Relaxed crystal structures

Na3Li(O2)2 (P-6m2), relaxed in r2SCAN:
{"group": "P-6m2", "cell": {"a": 3.512, "c": 8.468}, "sites": [["Li", "1e", "2/3", "1/3", 0], ["Na", "1d", "1/3", "2/3", 0.5], ["Na", "2g", 0, 0, 0.2479], ["O", "2h", "1/3", "2/3", 0.0898], ["O", "2i", "2/3", "1/3", 0.4082]]}

Na5Li(O2)3 (R3m), relaxed in r2SCAN:
{"group": "R3m", "cell": {"a": 3.679, "c": 37.354}, "sites": [["Li", "3a", 0, 0, 0.3205], ["Na", "3a", 0, 0, 0.7014], ["Na", "3a", 0, 0, 0.4248], ["Na", "3a", 0, 0, 0.1465], ["Na", "3a", 0, 0, 0.5363], ["Na", "3a", 0, 0, 0.9265], ["O", "3a", 0, 0, 0.0115], ["O", "3a", 0, 0, 0.0532], ["O", "3a", 0, 0, 0.79], ["O", "3a", 0, 0, 0.8314], ["O", "3a", 0, 0, 0.234], ["O", "3a", 0, 0, 0.2743]]}

Na5Li(O2)3 (P-6m2), relaxed in r2SCAN:
{"group": "P-6m2", "cell": {"a": 3.564, "c": 12.759}, "sites": [["Li", "1e", "2/3", "1/3", 0], ["Na", "2g", 0, 0, 0.1635], ["Na", "2h", "1/3", "2/3", 0.3289], ["Na", "1b", 0, 0, 0.5], ["O", "2h", "1/3", "2/3", 0.0597], ["O", "2i", "2/3", "1/3", 0.2688], ["O", "2i", "2/3", "1/3", 0.3904]]}

Na5Li(O2)3 (P-62m), relaxed in r2SCAN:
{"group": "P-62m", "cell": {"a": 6.107, "c": 4.364}, "sites": [["Li", "1a", 0, 0, 0], ["Na", "2c", "1/3", "2/3", 0], ["Na", "3g", 0.6807, 0, 0.5], ["O", "6i", 0.3092, 0, 0.1757]]}
